Relaxed surfaces of Cu3Mg4Si2 (P312)

Miller indices refer to the conventional cell with roughly a = 5.1 Å, c = 18.5 Å. A slab's termination, or an adsorbate's site, needn't be the most stable one. Unless it was free, the lattice is the bulk crystal's, which may come from another functional.

A (0001) slab with Cl added as an adsorbate (1 Cl, 27 Cu, 36 Mg and 18 Si atoms), relaxed in r2SCAN with the first 45 atoms held:
82
Lattice="0 8.8671 0 -7.6791 4.4335 0 0 0 30.3403" pbc="T T F"
Mg -1.7 2.971 5.779
Mg -4.256 4.42 5.779
Mg -6.842 5.91 5.779
Mg -1.723 5.91 5.779
Mg -4.259 7.404 5.779
Mg -6.816 8.854 5.779
Mg -1.697 8.854 5.779
Mg -4.283 10.343 5.779
Mg -6.819 11.838 5.779
Si 0 0 8.103
Si -5.119 2.956 8.075
Si 0 2.956 8.075
Si -2.56 4.434 8.103
Si -2.56 7.389 8.075
Si -5.119 8.867 8.103
Mg -2.56 1.478 8.539
Mg -5.119 5.911 8.539
Mg 0 5.911 8.539
Cu -3.839 3.702 10.038
Cu -1.286 3.691 10.038
Cu -7.673 5.907 10.038
Cu -2.554 5.907 10.038
Cu -6.399 8.135 10.038
Cu -3.846 8.125 10.038
Cu -1.279 8.135 10.038
Cu -5.113 10.341 10.038
Cu -6.406 12.558 10.038
Mg -2.56 1.478 11.526
Mg -5.119 5.911 11.526
Mg 0 5.911 11.526
Si -5.119 2.956 11.987
Si 0 2.956 11.987
Si -2.56 7.389 11.987
Mg 0 0 12.457
Mg -2.56 4.434 12.457
Mg -5.119 8.867 12.457
Cu -3.827 2.209 13.92
Cu -1.293 2.209 13.92
Cu -5.119 4.449 13.92
Cu 0 4.449 13.92
Cu -6.386 6.643 13.92
Cu -3.853 6.643 13.92
Cu -1.267 6.643 13.92
Cu -2.56 8.882 13.92
Cu -6.412 11.076 13.92
Mg -7.673 4.435 15.379
Mg -2.562 4.428 15.379
Mg -5.123 8.872 15.379
Si 0 2.956 15.844
Si -2.56 7.389 15.837
Si -5.119 2.956 15.874
Mg -2.563 1.482 16.307
Mg -5.122 5.906 16.307
Mg -7.673 10.345 16.307
Cu -0.022 1.482 17.79
Cu -1.265 3.711 17.79
Cu -2.556 5.907 17.764
Cu -6.392 8.107 17.79
Cu -3.846 8.127 17.764
Cu -1.278 8.134 17.764
Cu -6.394 3.71 17.858
Cu -3.829 3.683 17.858
Cu -5.135 10.341 17.858
Mg -2.584 1.5 19.29
Mg -5.126 5.879 19.29
Mg -7.647 10.355 19.29
Si -2.475 4.506 19.718
Si -2.56 7.389 19.705
Si -5.099 8.757 19.718
Si -0.105 8.905 19.718
Si -5.119 2.956 19.834
Si 0 2.956 19.772
Mg -3.359 2.997 22.012
Mg -6.035 4.46 22.012
Mg -3.381 5.938 21.961
Mg -0.893 7.403 21.961
Mg -3.405 8.826 21.961
Mg -5.964 10.277 22.012
Mg -0.854 1.483 22.097
Mg -0.849 4.432 22.097
Mg -5.976 7.386 22.097
Cl -5.119 2.956 23.811

A (0001) slab with OH added as an adsorbate (27 Cu, 1 H, 36 Mg, 1 O and 18 Si atoms), relaxed in r2SCAN with the first 45 atoms held:
83
Lattice="0 8.8671 0 -7.6791 4.4335 0 0 0 30.3403" pbc="T T F"
Mg -1.7 2.971 5.779
Mg -4.256 4.42 5.779
Mg -6.842 5.91 5.779
Mg -1.723 5.91 5.779
Mg -4.259 7.404 5.779
Mg -6.816 8.854 5.779
Mg -1.697 8.854 5.779
Mg -4.283 10.343 5.779
Mg -6.819 11.838 5.779
Si 0 0 8.103
Si -5.119 2.956 8.075
Si 0 2.956 8.075
Si -2.56 4.434 8.103
Si -2.56 7.389 8.075
Si -5.119 8.867 8.103
Mg -2.56 1.478 8.539
Mg -5.119 5.911 8.539
Mg 0 5.911 8.539
Cu -3.839 3.702 10.038
Cu -1.286 3.691 10.038
Cu -7.673 5.907 10.038
Cu -2.554 5.907 10.038
Cu -6.399 8.135 10.038
Cu -3.846 8.125 10.038
Cu -1.279 8.135 10.038
Cu -5.113 10.341 10.038
Cu -6.406 12.558 10.038
Mg -2.56 1.478 11.526
Mg -5.119 5.911 11.526
Mg 0 5.911 11.526
Si -5.119 2.956 11.987
Si 0 2.956 11.987
Si -2.56 7.389 11.987
Mg 0 0 12.457
Mg -2.56 4.434 12.457
Mg -5.119 8.867 12.457
Cu -3.827 2.209 13.92
Cu -1.293 2.209 13.92
Cu -5.119 4.449 13.92
Cu 0 4.449 13.92
Cu -6.386 6.643 13.92
Cu -3.853 6.643 13.92
Cu -1.267 6.643 13.92
Cu -2.56 8.882 13.92
Cu -6.412 11.076 13.92
Mg -2.548 4.43 15.376
Mg -5.111 8.878 15.386
Mg -0.011 8.87 15.383
Si -5.118 11.81 15.842
Si -0.015 2.947 15.862
Si -2.543 7.41 15.851
Mg -2.551 1.477 16.328
Mg -5.115 5.914 16.279
Mg 0 5.915 16.311
Cu -3.826 3.688 17.725
Cu -6.393 8.146 17.743
Cu -6.398 12.551 17.729
Cu -2.565 5.903 17.75
Cu -3.836 8.149 17.809
Cu -0.011 1.484 17.853
Cu -1.277 3.709 17.884
Cu -1.267 8.108 17.853
Cu -5.115 10.347 17.891
Mg -2.556 1.475 19.283
Mg -5.135 5.923 19.261
Mg -0.003 5.906 19.278
Si -5.063 3.121 19.747
Si -7.503 4.38 19.707
Si -2.742 4.462 19.721
Si -2.659 7.281 19.742
Si -7.508 7.46 19.793
Si -5.173 8.748 19.768
Mg -0.799 1.399 21.885
Mg -0.839 7.374 21.886
Mg -0.854 4.387 21.99
Mg -3.352 8.806 21.989
Mg -5.923 10.303 21.986
Mg -3.382 2.906 22.064
Mg -3.351 5.871 22.143
Mg -5.901 7.303 22.126
Mg -5.958 4.357 22.154
O -6.811 8.813 23.073
H -6.815 8.874 24.033

A (0001) slab with OH added as an adsorbate (27 Cu, 1 H, 36 Mg, 1 O and 18 Si atoms), relaxed in r2SCAN with the first 45 atoms held:
83
Lattice="0 8.8671 0 -7.6791 4.4335 0 0 0 30.3403" pbc="T T F"
Mg -1.7 2.971 5.779
Mg -4.256 4.42 5.779
Mg -6.842 5.91 5.779
Mg -1.723 5.91 5.779
Mg -4.259 7.404 5.779
Mg -6.816 8.854 5.779
Mg -1.697 8.854 5.779
Mg -4.283 10.343 5.779
Mg -6.819 11.838 5.779
Si 0 0 8.103
Si -5.119 2.956 8.075
Si 0 2.956 8.075
Si -2.56 4.434 8.103
Si -2.56 7.389 8.075
Si -5.119 8.867 8.103
Mg -2.56 1.478 8.539
Mg -5.119 5.911 8.539
Mg 0 5.911 8.539
Cu -3.839 3.702 10.038
Cu -1.286 3.691 10.038
Cu -7.673 5.907 10.038
Cu -2.554 5.907 10.038
Cu -6.399 8.135 10.038
Cu -3.846 8.125 10.038
Cu -1.279 8.135 10.038
Cu -5.113 10.341 10.038
Cu -6.406 12.558 10.038
Mg -2.56 1.478 11.526
Mg -5.119 5.911 11.526
Mg 0 5.911 11.526
Si -5.119 2.956 11.987
Si 0 2.956 11.987
Si -2.56 7.389 11.987
Mg 0 0 12.457
Mg -2.56 4.434 12.457
Mg -5.119 8.867 12.457
Cu -3.827 2.209 13.92
Cu -1.293 2.209 13.92
Cu -5.119 4.449 13.92
Cu 0 4.449 13.92
Cu -6.386 6.643 13.92
Cu -3.853 6.643 13.92
Cu -1.267 6.643 13.92
Cu -2.56 8.882 13.92
Cu -6.412 11.076 13.92
Mg -0.003 0.002 15.381
Mg -2.555 4.437 15.381
Mg -5.119 8.863 15.381
Si -5.121 2.956 15.843
Si -2.56 7.388 15.848
Si 0.001 2.957 15.866
Mg -2.555 1.478 16.308
Mg -5.121 5.916 16.308
Mg -0.002 5.908 16.31
Cu -0.015 1.474 17.837
Cu -3.837 3.706 17.77
Cu -1.274 3.713 17.84
Cu -2.582 5.917 17.802
Cu -6.386 8.117 17.841
Cu -3.823 8.146 17.798
Cu -1.271 8.105 17.795
Cu -5.111 10.34 17.773
Cu -6.407 12.558 17.779
Mg -2.536 1.485 19.294
Mg -5.133 5.929 19.292
Mg -0.004 5.891 19.295
Si -5.105 2.953 19.709
Si -2.635 4.451 19.725
Si -5.057 8.92 19.725
Si -7.677 13.232 19.725
Si 0 2.951 19.795
Si -2.553 7.4 19.781
Mg -0.83 1.447 22.037
Mg -3.454 2.972 21.97
Mg -5.963 4.392 21.952
Mg -0.89 4.434 22.028
Mg -5.951 7.427 22.027
Mg -5.936 10.377 21.96
Mg -3.407 5.914 22.104
Mg -0.852 7.394 22.11
Mg -3.412 8.867 22.111
O -7.673 7.395 23.124
H -7.671 7.399 24.088

A (0001) slab (27 Cu, 36 Mg and 18 Si atoms), relaxed in r2SCAN with the first 45 atoms held:
81
Lattice="0 8.8671 0 -7.6791 4.4335 0 0 0 30.3403" pbc="T T F"
Mg -1.7 2.971 5.779
Mg -4.256 4.42 5.779
Mg -6.842 5.91 5.779
Mg -1.723 5.91 5.779
Mg -4.259 7.404 5.779
Mg -6.816 8.854 5.779
Mg -1.697 8.854 5.779
Mg -4.283 10.343 5.779
Mg -6.819 11.838 5.779
Si 0 0 8.103
Si -5.119 2.956 8.075
Si 0 2.956 8.075
Si -2.56 4.434 8.103
Si -2.56 7.389 8.075
Si -5.119 8.867 8.103
Mg -2.56 1.478 8.539
Mg -5.119 5.911 8.539
Mg 0 5.911 8.539
Cu -3.839 3.702 10.038
Cu -1.286 3.691 10.038
Cu -7.673 5.907 10.038
Cu -2.554 5.907 10.038
Cu -6.399 8.135 10.038
Cu -3.846 8.125 10.038
Cu -1.279 8.135 10.038
Cu -5.113 10.341 10.038
Cu -6.406 12.558 10.038
Mg -2.56 1.478 11.526
Mg -5.119 5.911 11.526
Mg 0 5.911 11.526
Si -5.119 2.956 11.987
Si 0 2.956 11.987
Si -2.56 7.389 11.987
Mg 0 0 12.457
Mg -2.56 4.434 12.457
Mg -5.119 8.867 12.457
Cu -3.827 2.209 13.92
Cu -1.293 2.209 13.92
Cu -5.119 4.449 13.92
Cu 0 4.449 13.92
Cu -6.386 6.643 13.92
Cu -3.853 6.643 13.92
Cu -1.267 6.643 13.92
Cu -2.56 8.882 13.92
Cu -6.412 11.076 13.92
Mg -2.553 4.43 15.382
Mg -5.118 8.875 15.382
Mg -0.006 8.864 15.385
Si -5.118 11.813 15.848
Si -0.011 2.957 15.852
Si -2.549 7.397 15.851
Mg -2.555 1.477 16.326
Mg -5.118 5.914 16.286
Mg -7.678 10.346 16.311
Cu -0.01 1.474 17.794
Cu -3.822 3.678 17.765
Cu -2.562 5.904 17.777
Cu -6.394 8.138 17.762
Cu -3.835 8.144 17.776
Cu -6.401 12.558 17.769
Cu -1.276 3.706 17.865
Cu -1.269 8.113 17.862
Cu -5.124 10.345 17.866
Mg -2.545 1.47 19.313
Mg -5.124 5.915 19.283
Mg -0.003 5.912 19.27
Si -7.567 4.466 19.735
Si -2.682 4.463 19.737
Si -5.121 8.756 19.734
Si -5.087 3.078 19.762
Si -2.665 7.339 19.758
Si -7.563 7.361 19.761
Mg -5.937 10.339 21.948
Mg -0.815 1.468 22.045
Mg -0.857 4.411 21.952
Mg -0.85 7.402 21.958
Mg -3.405 2.962 22.081
Mg -5.963 4.416 22.122
Mg -3.388 5.905 22.108
Mg -5.965 7.395 22.131
Mg -3.409 8.845 22.063
